Relaxed crystal structures

Lu3ZrN4 (Pm-3m), relaxed in r2SCAN:
{"group": "Pm-3m", "cell": {"a": 4.683}, "sites": [["Zr", "1a", 0, 0, 0], ["Lu", "3c", 0, 0.5, 0.5], ["N", "1b", 0.5, 0.5, 0.5], ["N", "3d", 0.5, 0, 0]]}
